Relaxed structures from a DFT study of an adlayer of HCOO on Rh(211)

They can include metastable forms and reference structures, such as a clean host or a free molecule. Learned potentials proposed many of the starting structures, and made any amorphous part.

A slab (CHO2Rh72), relaxed in rev-vdW-DF2 with the first 36 atoms held:
76
Lattice="10.4379 0 0 -2.0876 10.227 0 0 0 25" pbc="T T F"
Rh 9.394 0.852 6
Rh 7.307 2.557 6
Rh 5.219 4.261 6
Rh 3.131 5.966 6
Rh 1.044 7.67 6
Rh -1.044 9.375 6
Rh 3.479 0 6.778
Rh 1.392 1.704 6.778
Rh -0.696 3.409 6.778
Rh 7.654 5.114 6.778
Rh 5.567 6.818 6.778
Rh 3.479 8.523 6.778
Rh 5.915 0.852 7.556
Rh 3.827 2.557 7.556
Rh 1.74 4.261 7.556
Rh -0.348 5.966 7.556
Rh 8.002 7.67 7.556
Rh 5.915 9.375 7.556
Rh 0 0 8.334
Rh 8.35 1.704 8.334
Rh 6.263 3.409 8.334
Rh 4.175 5.114 8.334
Rh 2.088 6.818 8.334
Rh 0 8.523 8.334
Rh 2.436 0.852 9.112
Rh 0.348 2.557 9.112
Rh 8.698 4.261 9.112
Rh 6.611 5.966 9.112
Rh 4.523 7.67 9.112
Rh 2.436 9.375 9.112
Rh 6.959 0 9.89
Rh 4.871 1.704 9.89
Rh 2.783 3.409 9.89
Rh 0.696 5.114 9.89
Rh -1.392 6.818 9.89
Rh 6.959 8.523 9.89
Rh 9.383 0.834 10.656
Rh 7.294 2.541 10.656
Rh 5.203 4.247 10.656
Rh 3.119 5.952 10.655
Rh 1.033 7.657 10.656
Rh -1.054 9.36 10.655
Rh 1.378 1.681 11.395
Rh 9.724 3.385 11.395
Rh 7.635 5.091 11.395
Rh 5.546 6.8 11.395
Rh 3.459 8.502 11.397
Rh 1.376 10.203 11.397
Rh 5.913 0.849 12.208
Rh 3.841 2.543 12.204
Rh 1.747 4.255 12.178
Rh -0.347 5.966 12.176
Rh 7.995 7.676 12.178
Rh 5.899 9.386 12.204
Rh 0.002 0.003 13.037
Rh 8.353 1.708 13.029
Rh 6.266 3.412 13.029
Rh 4.178 5.116 13.037
Rh 2.087 6.818 13.042
Rh 0 8.522 13.042
Rh 2.42 0.845 13.691
Rh 0.336 2.55 13.69
Rh 8.695 4.257 13.691
Rh 6.607 5.953 13.69
Rh 4.52 7.654 13.691
Rh 2.424 9.36 13.693
Rh 2.734 3.377 14.411
Rh 0.66 5.071 14.413
Rh 9.012 6.775 14.413
Rh 6.938 8.467 14.411
Rh 4.83 1.687 14.453
Rh 4.863 10.183 14.453
O 6.904 0.266 16.494
O 5.144 1.703 16.494
C 6.063 1.032 17.049
H 6.14 1.126 18.149

A slab (CHO2Rh72), relaxed in rev-vdW-DF2 with the first 36 atoms held:
76
Lattice="10.4379 0 0 -2.0876 10.227 0 0 0 25" pbc="T T F"
Rh 9.394 0.852 6
Rh 7.307 2.557 6
Rh 5.219 4.261 6
Rh 3.131 5.966 6
Rh 1.044 7.67 6
Rh -1.044 9.375 6
Rh 3.479 0 6.778
Rh 1.392 1.704 6.778
Rh -0.696 3.409 6.778
Rh 7.654 5.114 6.778
Rh 5.567 6.818 6.778
Rh 3.479 8.523 6.778
Rh 5.915 0.852 7.556
Rh 3.827 2.557 7.556
Rh 1.74 4.261 7.556
Rh -0.348 5.966 7.556
Rh 8.002 7.67 7.556
Rh 5.915 9.375 7.556
Rh 0 0 8.334
Rh 8.35 1.704 8.334
Rh 6.263 3.409 8.334
Rh 4.175 5.114 8.334
Rh 2.088 6.818 8.334
Rh 0 8.523 8.334
Rh 2.436 0.852 9.112
Rh 0.348 2.557 9.112
Rh 8.698 4.261 9.112
Rh 6.611 5.966 9.112
Rh 4.523 7.67 9.112
Rh 2.436 9.375 9.112
Rh 6.959 0 9.89
Rh 4.871 1.704 9.89
Rh 2.783 3.409 9.89
Rh 0.696 5.114 9.89
Rh -1.392 6.818 9.89
Rh 6.959 8.523 9.89
Rh 9.38 0.838 10.659
Rh 7.295 2.546 10.655
Rh 5.21 4.249 10.655
Rh 3.123 5.954 10.654
Rh 1.034 7.658 10.652
Rh -1.053 9.362 10.655
Rh 1.373 1.68 11.393
Rh 9.722 3.388 11.391
Rh 7.621 5.098 11.427
Rh 5.558 6.785 11.418
Rh 3.469 8.498 11.392
Rh 1.374 10.204 11.392
Rh 5.92 0.846 12.177
Rh 3.826 2.554 12.175
Rh 1.741 4.257 12.173
Rh -0.355 5.968 12.172
Rh 7.996 7.667 12.193
Rh 5.929 9.364 12.199
Rh 8.356 1.702 13.038
Rh 6.261 3.4 13.029
Rh 4.162 5.109 13.024
Rh 2.085 6.82 13.037
Rh 0 8.529 13.032
Rh 8.348 10.223 13.037
Rh 2.428 0.843 13.693
Rh 0.343 2.546 13.691
Rh 8.705 4.239 13.689
Rh 4.492 7.676 13.678
Rh 2.421 9.368 13.689
Rh 6.603 5.942 13.776
Rh 4.837 1.664 14.411
Rh 2.748 3.363 14.415
Rh 0.674 5.066 14.407
Rh -1.359 6.77 14.403
Rh 6.927 8.496 14.448
Rh 4.82 10.203 14.412
O 6.256 5.684 15.85
O 6.785 7.829 16.416
C 6.433 6.633 16.666
H 6.264 6.394 17.734

A slab (CHO2Rh72), relaxed in rev-vdW-DF2 with the first 36 atoms held:
76
Lattice="10.4379 0 0 -2.0876 10.227 0 0 0 25" pbc="T T F"
Rh 9.394 0.852 6
Rh 7.307 2.557 6
Rh 5.219 4.261 6
Rh 3.131 5.966 6
Rh 1.044 7.67 6
Rh -1.044 9.375 6
Rh 3.479 0 6.778
Rh 1.392 1.704 6.778
Rh -0.696 3.409 6.778
Rh 7.654 5.114 6.778
Rh 5.567 6.818 6.778
Rh 3.479 8.523 6.778
Rh 5.915 0.852 7.556
Rh 3.827 2.557 7.556
Rh 1.74 4.261 7.556
Rh -0.348 5.966 7.556
Rh 8.002 7.67 7.556
Rh 5.915 9.375 7.556
Rh 0 0 8.334
Rh 8.35 1.704 8.334
Rh 6.263 3.409 8.334
Rh 4.175 5.114 8.334
Rh 2.088 6.818 8.334
Rh 0 8.523 8.334
Rh 2.436 0.852 9.112
Rh 0.348 2.557 9.112
Rh 8.698 4.261 9.112
Rh 6.611 5.966 9.112
Rh 4.523 7.67 9.112
Rh 2.436 9.375 9.112
Rh 6.959 0 9.89
Rh 4.871 1.704 9.89
Rh 2.783 3.409 9.89
Rh 0.696 5.114 9.89
Rh -1.392 6.818 9.89
Rh 6.959 8.523 9.89
Rh 9.387 0.844 10.649
Rh 7.293 2.545 10.656
Rh 5.208 4.248 10.655
Rh 3.121 5.953 10.655
Rh 1.033 7.656 10.655
Rh -1.053 9.359 10.656
Rh 1.376 1.681 11.395
Rh 9.723 3.388 11.394
Rh 7.633 5.098 11.392
Rh 5.535 6.799 11.419
Rh 3.467 8.487 11.419
Rh 1.381 10.203 11.392
Rh 5.936 0.836 12.203
Rh 3.832 2.552 12.177
Rh 1.738 4.26 12.177
Rh -0.353 5.969 12.177
Rh 7.983 7.688 12.203
Rh 5.914 9.374 12.176
Rh 0.004 0.01 13.029
Rh 8.359 1.711 13.029
Rh 6.268 3.407 13.04
Rh 4.173 5.1 13.028
Rh 2.075 6.813 13.027
Rh -0.003 8.527 13.04
Rh 2.428 0.848 13.691
Rh 0.345 2.552 13.694
Rh 8.696 4.254 13.691
Rh 6.617 5.941 13.687
Rh 2.41 9.376 13.687
Rh 4.498 7.639 13.764
Rh 4.829 1.673 14.413
Rh 2.753 3.367 14.415
Rh 0.661 5.075 14.415
Rh 9.023 6.771 14.413
Rh 6.956 8.484 14.426
Rh 4.834 10.217 14.425
O 4.292 7.388 15.886
O 5.719 9.132 16.203
C 4.94 8.182 16.606
H 4.847 8.071 17.703

A slab (C3H3O6Rh72), relaxed in rev-vdW-DF2 with the first 36 atoms held:
84
Lattice="10.4379 0 0 -2.0876 10.227 0 0 0 25" pbc="T T F"
Rh 9.394 0.852 6
Rh 7.307 2.557 6
Rh 5.219 4.261 6
Rh 3.131 5.966 6
Rh 1.044 7.67 6
Rh -1.044 9.375 6
Rh 3.479 0 6.778
Rh 1.392 1.704 6.778
Rh -0.696 3.409 6.778
Rh 7.654 5.114 6.778
Rh 5.567 6.818 6.778
Rh 3.479 8.523 6.778
Rh 5.915 0.852 7.556
Rh 3.827 2.557 7.556
Rh 1.74 4.261 7.556
Rh -0.348 5.966 7.556
Rh 8.002 7.67 7.556
Rh 5.915 9.375 7.556
Rh 0 0 8.334
Rh 8.35 1.704 8.334
Rh 6.263 3.409 8.334
Rh 4.175 5.114 8.334
Rh 2.088 6.818 8.334
Rh 0 8.523 8.334
Rh 2.436 0.852 9.112
Rh 0.348 2.557 9.112
Rh 8.698 4.261 9.112
Rh 6.611 5.966 9.112
Rh 4.523 7.67 9.112
Rh 2.436 9.375 9.112
Rh 6.959 0 9.89
Rh 4.871 1.704 9.89
Rh 2.783 3.409 9.89
Rh 0.696 5.114 9.89
Rh -1.392 6.818 9.89
Rh 6.959 8.523 9.89
Rh 9.381 0.836 10.652
Rh 7.291 2.538 10.655
Rh 5.206 4.245 10.652
Rh 3.116 5.947 10.655
Rh 1.031 7.654 10.652
Rh -1.059 9.356 10.655
Rh 1.378 1.687 11.4
Rh 9.728 3.392 11.4
Rh 7.64 5.096 11.4
Rh 5.553 6.801 11.4
Rh 3.465 8.505 11.4
Rh 1.378 10.21 11.4
Rh 5.918 0.855 12.23
Rh 3.829 2.558 12.211
Rh 1.742 4.264 12.23
Rh -0.347 5.967 12.211
Rh 8.005 7.673 12.23
Rh 5.916 9.376 12.211
Rh 0.008 0.009 13.028
Rh 8.358 1.714 13.028
Rh 6.271 3.418 13.028
Rh 4.183 5.123 13.028
Rh 2.095 6.827 13.028
Rh 0.008 8.532 13.028
Rh 2.425 0.839 13.69
Rh 0.341 2.548 13.689
Rh 8.688 4.248 13.69
Rh 6.604 5.957 13.689
Rh 4.513 7.657 13.69
Rh 2.428 9.366 13.689
Rh 4.851 1.672 14.45
Rh 2.756 3.382 14.45
Rh 0.675 5.081 14.45
Rh 9.019 6.791 14.45
Rh 6.938 8.49 14.45
Rh 4.844 10.2 14.45
O 4.797 1.948 16.491
O 3.037 3.385 16.491
O 0.625 5.361 16.49
O -1.135 6.798 16.49
O 6.888 8.771 16.49
O 5.128 10.208 16.49
C 3.949 2.706 17.047
C -0.221 6.121 17.046
C 6.043 9.531 17.046
H 4.014 2.785 18.148
H -0.152 6.205 18.147
H 6.112 9.616 18.146

A slab (C3H3O6Rh72), relaxed in rev-vdW-DF2 with the first 36 atoms held:
84
Lattice="10.4379 0 0 -2.0876 10.227 0 0 0 25" pbc="T T F"
Rh 9.394 0.852 6
Rh 7.307 2.557 6
Rh 5.219 4.261 6
Rh 3.131 5.966 6
Rh 1.044 7.67 6
Rh -1.044 9.375 6
Rh 3.479 0 6.778
Rh 1.392 1.704 6.778
Rh -0.696 3.409 6.778
Rh 7.654 5.114 6.778
Rh 5.567 6.818 6.778
Rh 3.479 8.523 6.778
Rh 5.915 0.852 7.556
Rh 3.827 2.557 7.556
Rh 1.74 4.261 7.556
Rh -0.348 5.966 7.556
Rh 8.002 7.67 7.556
Rh 5.915 9.375 7.556
Rh 0 0 8.334
Rh 8.35 1.704 8.334
Rh 6.263 3.409 8.334
Rh 4.175 5.114 8.334
Rh 2.088 6.818 8.334
Rh 0 8.523 8.334
Rh 2.436 0.852 9.112
Rh 0.348 2.557 9.112
Rh 8.698 4.261 9.112
Rh 6.611 5.966 9.112
Rh 4.523 7.67 9.112
Rh 2.436 9.375 9.112
Rh 6.959 0 9.89
Rh 4.871 1.704 9.89
Rh 2.783 3.409 9.89
Rh 0.696 5.114 9.89
Rh -1.392 6.818 9.89
Rh 6.959 8.523 9.89
Rh 1.03 7.656 10.649
Rh 9.382 0.838 10.655
Rh 7.296 2.543 10.653
Rh 5.209 4.247 10.652
Rh 3.119 5.949 10.653
Rh -1.058 9.362 10.656
Rh 1.377 1.688 11.397
Rh 9.727 3.394 11.397
Rh 7.627 5.101 11.433
Rh 5.564 6.789 11.417
Rh 3.468 8.504 11.392
Rh 1.372 10.21 11.396
Rh 5.908 0.862 12.201
Rh 3.822 2.561 12.206
Rh 1.744 4.26 12.227
Rh -0.345 5.961 12.206
Rh 8.014 7.657 12.227
Rh 5.926 9.373 12.191
Rh 0.001 -0.001 13.038
Rh 8.363 1.709 13.036
Rh 6.268 3.408 13.016
Rh 4.171 5.12 13.009
Rh 2.091 6.831 13.022
Rh 0.005 8.536 13.025
Rh 2.428 0.839 13.693
Rh 0.341 2.543 13.69
Rh 8.699 4.24 13.689
Rh 4.491 7.68 13.668
Rh 2.428 9.367 13.684
Rh 6.597 5.952 13.775
Rh 4.868 1.665 14.446
Rh 0.69 5.08 14.444
Rh -1.369 6.811 14.442
Rh 6.914 8.508 14.448
Rh 4.836 10.196 14.406
Rh 2.762 3.381 14.452
O 6.234 5.7 15.844
O 6.522 7.896 16.391
O 4.911 2.031 16.474
O 3.162 3.483 16.472
O 0.646 5.336 16.492
O -1.12 6.763 16.497
C 6.282 6.677 16.646
C 4.101 2.837 17.021
C -0.208 6.081 17.052
H 6.082 6.439 17.709
H 4.228 2.991 18.11
H -0.152 6.145 18.155

A slab (C3H3O6Rh72), relaxed in rev-vdW-DF2 with the first 36 atoms held:
84
Lattice="10.4379 0 0 -2.0876 10.227 0 0 0 25" pbc="T T F"
Rh 9.394 0.852 6
Rh 7.307 2.557 6
Rh 5.219 4.261 6
Rh 3.131 5.966 6
Rh 1.044 7.67 6
Rh -1.044 9.375 6
Rh 3.479 0 6.778
Rh 1.392 1.704 6.778
Rh -0.696 3.409 6.778
Rh 7.654 5.114 6.778
Rh 5.567 6.818 6.778
Rh 3.479 8.523 6.778
Rh 5.915 0.852 7.556
Rh 3.827 2.557 7.556
Rh 1.74 4.261 7.556
Rh -0.348 5.966 7.556
Rh 8.002 7.67 7.556
Rh 5.915 9.375 7.556
Rh 0 0 8.334
Rh 8.35 1.704 8.334
Rh 6.263 3.409 8.334
Rh 4.175 5.114 8.334
Rh 2.088 6.818 8.334
Rh 0 8.523 8.334
Rh 2.436 0.852 9.112
Rh 0.348 2.557 9.112
Rh 8.698 4.261 9.112
Rh 6.611 5.966 9.112
Rh 4.523 7.67 9.112
Rh 2.436 9.375 9.112
Rh 6.959 0 9.89
Rh 4.871 1.704 9.89
Rh 2.783 3.409 9.89
Rh 0.696 5.114 9.89
Rh -1.392 6.818 9.89
Rh 6.959 8.523 9.89
Rh 9.381 0.835 10.658
Rh 7.293 2.543 10.653
Rh 5.205 4.244 10.656
Rh 3.121 5.952 10.652
Rh 1.03 7.658 10.65
Rh -1.052 9.363 10.651
Rh 1.38 1.686 11.398
Rh 9.728 3.39 11.396
Rh 7.627 5.101 11.427
Rh 5.559 6.791 11.418
Rh 3.469 8.504 11.396
Rh 1.378 10.211 11.397
Rh 5.914 0.854 12.211
Rh 3.828 2.556 12.232
Rh 1.748 4.255 12.206
Rh -0.337 5.962 12.2
Rh 8.001 7.669 12.192
Rh 5.919 9.381 12.225
Rh 0.003 0.004 13.036
Rh 8.362 1.709 13.027
Rh 6.27 3.409 13.016
Rh 4.17 5.118 13.011
Rh 2.091 6.828 13.026
Rh 0.007 8.537 13.031
Rh 2.426 0.84 13.692
Rh 0.337 2.546 13.689
Rh 8.701 4.248 13.684
Rh 4.502 7.673 13.675
Rh 2.423 9.363 13.687
Rh 6.601 5.941 13.769
Rh 0.666 5.096 14.445
Rh -1.375 6.791 14.397
Rh 6.945 8.488 14.443
Rh 4.848 1.682 14.451
Rh 2.762 3.375 14.455
Rh 4.852 10.198 14.452
O 6.251 5.681 15.84
O 6.821 7.814 16.409
O 6.883 0.231 16.496
O 5.133 1.681 16.493
O 2.695 3.678 16.495
O 0.937 5.12 16.494
C 6.445 6.626 16.657
C 1.85 4.438 17.049
C 6.039 0.996 17.05
H 6.269 6.388 17.723
H 6.102 1.074 18.152
H 1.916 4.519 18.151

A slab (C4H4O8Rh72), relaxed in rev-vdW-DF2 with the first 36 atoms held:
88
Lattice="10.4379 0 0 -2.0876 10.227 0 0 0 25" pbc="T T F"
Rh 9.394 0.852 6
Rh 7.307 2.557 6
Rh 5.219 4.261 6
Rh 3.131 5.966 6
Rh 1.044 7.67 6
Rh -1.044 9.375 6
Rh 3.479 0 6.778
Rh 1.392 1.704 6.778
Rh -0.696 3.409 6.778
Rh 7.654 5.114 6.778
Rh 5.567 6.818 6.778
Rh 3.479 8.523 6.778
Rh 5.915 0.852 7.556
Rh 3.827 2.557 7.556
Rh 1.74 4.261 7.556
Rh -0.348 5.966 7.556
Rh 8.002 7.67 7.556
Rh 5.915 9.375 7.556
Rh 0 0 8.334
Rh 8.35 1.704 8.334
Rh 6.263 3.409 8.334
Rh 4.175 5.114 8.334
Rh 2.088 6.818 8.334
Rh 0 8.523 8.334
Rh 2.436 0.852 9.112
Rh 0.348 2.557 9.112
Rh 8.698 4.261 9.112
Rh 6.611 5.966 9.112
Rh 4.523 7.67 9.112
Rh 2.436 9.375 9.112
Rh 6.959 0 9.89
Rh 4.871 1.704 9.89
Rh 2.783 3.409 9.89
Rh 0.696 5.114 9.89
Rh -1.392 6.818 9.89
Rh 6.959 8.523 9.89
Rh 9.386 0.84 10.648
Rh 5.208 4.248 10.646
Rh 3.118 5.949 10.649
Rh 1.034 7.657 10.649
Rh 7.293 2.543 10.651
Rh -1.055 9.362 10.651
Rh 1.378 1.688 11.398
Rh 9.725 3.395 11.4
Rh 7.628 5.106 11.429
Rh 5.549 6.796 11.425
Rh 3.477 8.494 11.429
Rh 1.382 10.207 11.399
Rh 5.92 0.855 12.224
Rh 3.828 2.556 12.206
Rh 1.74 4.262 12.227
Rh -0.347 5.97 12.207
Rh 7.993 7.657 12.234
Rh 5.905 9.364 12.214
Rh 0.011 0.012 13.021
Rh 8.364 1.714 13.023
Rh 6.275 3.406 13.009
Rh 4.168 5.106 12.98
Rh 2.083 6.829 13.012
Rh 0.005 8.537 13.023
Rh 2.425 0.84 13.689
Rh 0.342 2.548 13.689
Rh 8.698 4.249 13.688
Rh 2.429 9.375 13.686
Rh 6.6 5.951 13.765
Rh 4.505 7.655 13.762
Rh 6.952 0.018 14.445
Rh 4.85 1.675 14.446
Rh 2.761 3.388 14.447
Rh -1.386 6.815 14.448
Rh 6.996 8.561 14.438
Rh 0.684 5.083 14.452
O 6.028 5.582 15.75
O 4.284 7.054 15.761
C 5.055 6.196 16.28
O 7.236 0.021 16.484
O 4.836 1.982 16.483
O 3.134 3.488 16.476
O 0.629 5.354 16.494
O -1.122 6.803 16.49
O 6.903 8.804 16.487
C 4.035 2.791 17.032
C -0.217 6.116 17.048
C 6.049 9.557 17.041
H 4.85 5.949 17.34
H 4.133 2.905 18.128
H -0.156 6.191 18.15
H 6.097 9.618 18.145

A slab (C4H4O8Rh72), relaxed in rev-vdW-DF2 with the first 36 atoms held:
88
Lattice="10.4379 0 0 -2.0876 10.227 0 0 0 25" pbc="T T F"
Rh 9.394 0.852 6
Rh 7.307 2.557 6
Rh 5.219 4.261 6
Rh 3.131 5.966 6
Rh 1.044 7.67 6
Rh -1.044 9.375 6
Rh 3.479 0 6.778
Rh 1.392 1.704 6.778
Rh -0.696 3.409 6.778
Rh 7.654 5.114 6.778
Rh 5.567 6.818 6.778
Rh 3.479 8.523 6.778
Rh 5.915 0.852 7.556
Rh 3.827 2.557 7.556
Rh 1.74 4.261 7.556
Rh -0.348 5.966 7.556
Rh 8.002 7.67 7.556
Rh 5.915 9.375 7.556
Rh 0 0 8.334
Rh 8.35 1.704 8.334
Rh 6.263 3.409 8.334
Rh 4.175 5.114 8.334
Rh 2.088 6.818 8.334
Rh 0 8.523 8.334
Rh 2.436 0.852 9.112
Rh 0.348 2.557 9.112
Rh 8.698 4.261 9.112
Rh 6.611 5.966 9.112
Rh 4.523 7.67 9.112
Rh 2.436 9.375 9.112
Rh 6.959 0 9.89
Rh 4.871 1.704 9.89
Rh 2.783 3.409 9.89
Rh 0.696 5.114 9.89
Rh -1.392 6.818 9.89
Rh 6.959 8.523 9.89
Rh 9.385 0.839 10.647
Rh 7.296 2.543 10.649
Rh 5.207 4.25 10.647
Rh 3.122 5.954 10.653
Rh 1.032 7.655 10.658
Rh -1.053 9.363 10.653
Rh 1.366 1.693 11.429
Rh 9.737 3.388 11.415
Rh 7.635 5.105 11.415
Rh 5.561 6.79 11.43
Rh 3.469 8.505 11.396
Rh 1.377 10.214 11.396
Rh 5.917 0.855 12.221
Rh 3.829 2.554 12.202
Rh 1.747 4.251 12.224
Rh -0.341 5.974 12.21
Rh 7.991 7.675 12.224
Rh 5.912 9.376 12.202
Rh 0.014 0.003 13.01
Rh 8.351 1.711 13.005
Rh 6.269 3.411 13.005
Rh 4.175 5.128 13.009
Rh 2.086 6.824 13.036
Rh 0.007 8.522 13.036
Rh 2.44 0.833 13.69
Rh 8.688 4.249 13.652
Rh 4.503 7.671 13.69
Rh 2.427 9.364 13.688
Rh 0.342 2.535 13.769
Rh 6.591 5.955 13.769
Rh 4.865 1.675 14.443
Rh 2.816 3.411 14.437
Rh 0.676 5.087 14.448
Rh 9.025 6.793 14.448
Rh 6.954 8.554 14.437
Rh 4.844 10.215 14.443
O -0.012 2.263 15.836
O 6.395 5.554 15.836
O 0.349 4.446 16.389
O 8.461 6.345 16.389
O 7.287 0.12 16.469
O 4.926 2.055 16.468
O 3.151 3.471 16.476
O 6.942 8.891 16.477
C 0.082 3.235 16.643
C 7.328 5.841 16.643
C 4.104 2.84 17.021
C 6.132 9.697 17.023
H -0.098 2.995 17.709
H 7.129 5.617 17.709
H 4.228 2.989 18.111
H 6.251 9.845 18.113

A slab (C4H4O8Rh72), relaxed in rev-vdW-DF2 with the first 36 atoms held:
88
Lattice="10.4379 0 0 -2.0876 10.227 0 0 0 25" pbc="T T F"
Rh 9.394 0.852 6
Rh 7.307 2.557 6
Rh 5.219 4.261 6
Rh 3.131 5.966 6
Rh 1.044 7.67 6
Rh -1.044 9.375 6
Rh 3.479 0 6.778
Rh 1.392 1.704 6.778
Rh -0.696 3.409 6.778
Rh 7.654 5.114 6.778
Rh 5.567 6.818 6.778
Rh 3.479 8.523 6.778
Rh 5.915 0.852 7.556
Rh 3.827 2.557 7.556
Rh 1.74 4.261 7.556
Rh -0.348 5.966 7.556
Rh 8.002 7.67 7.556
Rh 5.915 9.375 7.556
Rh 0 0 8.334
Rh 8.35 1.704 8.334
Rh 6.263 3.409 8.334
Rh 4.175 5.114 8.334
Rh 2.088 6.818 8.334
Rh 0 8.523 8.334
Rh 2.436 0.852 9.112
Rh 0.348 2.557 9.112
Rh 8.698 4.261 9.112
Rh 6.611 5.966 9.112
Rh 4.523 7.67 9.112
Rh 2.436 9.375 9.112
Rh 6.959 0 9.89
Rh 4.871 1.704 9.89
Rh 2.783 3.409 9.89
Rh 0.696 5.114 9.89
Rh -1.392 6.818 9.89
Rh 6.959 8.523 9.89
Rh 9.383 0.839 10.645
Rh 7.295 2.546 10.652
Rh 5.208 4.246 10.655
Rh 3.123 5.955 10.652
Rh 1.032 7.656 10.655
Rh -1.051 9.361 10.652
Rh 1.383 1.686 11.392
Rh 9.725 3.397 11.392
Rh 7.633 5.106 11.416
Rh 5.56 6.792 11.429
Rh 3.455 8.51 11.429
Rh 1.389 10.204 11.416
Rh 5.917 0.845 12.223
Rh 3.83 2.562 12.217
Rh 1.741 4.263 12.208
Rh -0.344 5.97 12.217
Rh 7.995 7.671 12.223
Rh 5.914 9.374 12.201
Rh 0.009 0.014 13.019
Rh 8.362 1.716 13.019
Rh 6.264 3.4 13.021
Rh 4.18 5.119 13.015
Rh 2.092 6.824 13.015
Rh -0.009 8.522 13.021
Rh 2.405 0.855 13.67
Rh 0.339 2.546 13.683
Rh 8.707 4.232 13.67
Rh 4.519 7.665 13.685
Rh 6.596 5.948 13.769
Rh 2.421 9.356 13.769
Rh 6.98 0.01 14.436
Rh 4.835 1.68 14.447
Rh 2.767 3.39 14.446
Rh 0.681 5.093 14.446
Rh 9.029 6.778 14.447
Rh 6.964 8.545 14.436
O 6.405 5.558 15.833
O 2.079 9.092 15.833
O 4.453 1.059 16.384
O 8.498 6.279 16.384
O 2.749 3.701 16.483
O 0.989 5.138 16.483
O 6.899 8.786 16.494
O 5.141 10.22 16.494
C 7.353 5.798 16.637
C 2.123 10.068 16.637
C 1.914 4.474 17.036
C 6.047 9.537 17.052
H 7.158 5.549 17.698
H 1.919 9.827 17.698
H 2.002 4.582 18.134
H 6.102 9.604 18.156

A slab (C5H5O10Rh72), relaxed in rev-vdW-DF2 with the first 36 atoms held:
92
Lattice="10.4379 0 0 -2.0876 10.227 0 0 0 25" pbc="T T F"
Rh 9.394 0.852 6
Rh 7.307 2.557 6
Rh 5.219 4.261 6
Rh 3.131 5.966 6
Rh 1.044 7.67 6
Rh -1.044 9.375 6
Rh 3.479 0 6.778
Rh 1.392 1.704 6.778
Rh -0.696 3.409 6.778
Rh 7.654 5.114 6.778
Rh 5.567 6.818 6.778
Rh 3.479 8.523 6.778
Rh 5.915 0.852 7.556
Rh 3.827 2.557 7.556
Rh 1.74 4.261 7.556
Rh -0.348 5.966 7.556
Rh 8.002 7.67 7.556
Rh 5.915 9.375 7.556
Rh 0 0 8.334
Rh 8.35 1.704 8.334
Rh 6.263 3.409 8.334
Rh 4.175 5.114 8.334
Rh 2.088 6.818 8.334
Rh 0 8.523 8.334
Rh 2.436 0.852 9.112
Rh 0.348 2.557 9.112
Rh 8.698 4.261 9.112
Rh 6.611 5.966 9.112
Rh 4.523 7.67 9.112
Rh 2.436 9.375 9.112
Rh 6.959 0 9.89
Rh 4.871 1.704 9.89
Rh 2.783 3.409 9.89
Rh 0.696 5.114 9.89
Rh -1.392 6.818 9.89
Rh 6.959 8.523 9.89
Rh 9.387 0.843 10.642
Rh 7.294 2.545 10.646
Rh 5.212 4.25 10.643
Rh 3.122 5.955 10.645
Rh 1.038 7.66 10.645
Rh -1.053 9.366 10.647
Rh 1.365 1.697 11.426
Rh 9.72 3.39 11.425
Rh 5.553 6.792 11.425
Rh 3.477 8.494 11.426
Rh 1.379 10.21 11.397
Rh 7.639 5.094 11.457
Rh 5.918 0.853 12.222
Rh 3.827 2.558 12.204
Rh 1.728 4.245 12.231
Rh -0.359 5.955 12.213
Rh 7.995 7.655 12.23
Rh 5.903 9.361 12.21
Rh 8.349 1.696 12.975
Rh 6.261 3.406 12.996
Rh 4.164 5.11 12.975
Rh 2.085 6.831 13.003
Rh 0.01 8.536 13.017
Rh -2.074 10.226 13.001
Rh 2.435 0.84 13.686
Rh 2.429 9.375 13.684
Rh 0.34 2.539 13.764
Rh 8.691 4.246 13.762
Rh 6.6 5.96 13.762
Rh 4.503 7.656 13.76
Rh 6.956 0.022 14.442
Rh 4.858 1.676 14.448
Rh 2.794 3.412 14.445
Rh 0.743 5.154 14.44
Rh -1.367 6.857 14.446
Rh 6.995 8.564 14.435
O -0.221 2.168 15.749
O 6.021 5.595 15.74
O 8.472 3.638 15.752
O 4.275 7.064 15.758
C 9.24 2.779 16.274
C 5.047 6.202 16.272
O 7.294 0.077 16.479
O 4.811 1.94 16.491
O 3.12 3.458 16.484
O 0.647 5.388 16.491
O -1.099 6.844 16.486
O 6.904 8.793 16.486
C 4.001 2.739 17.042
C -0.206 6.144 17.044
C 6.082 9.581 17.038
H 9.028 2.529 17.331
H 4.839 5.946 17.329
H 4.072 2.822 18.144
H -0.164 6.198 18.149
H 6.137 9.647 18.142
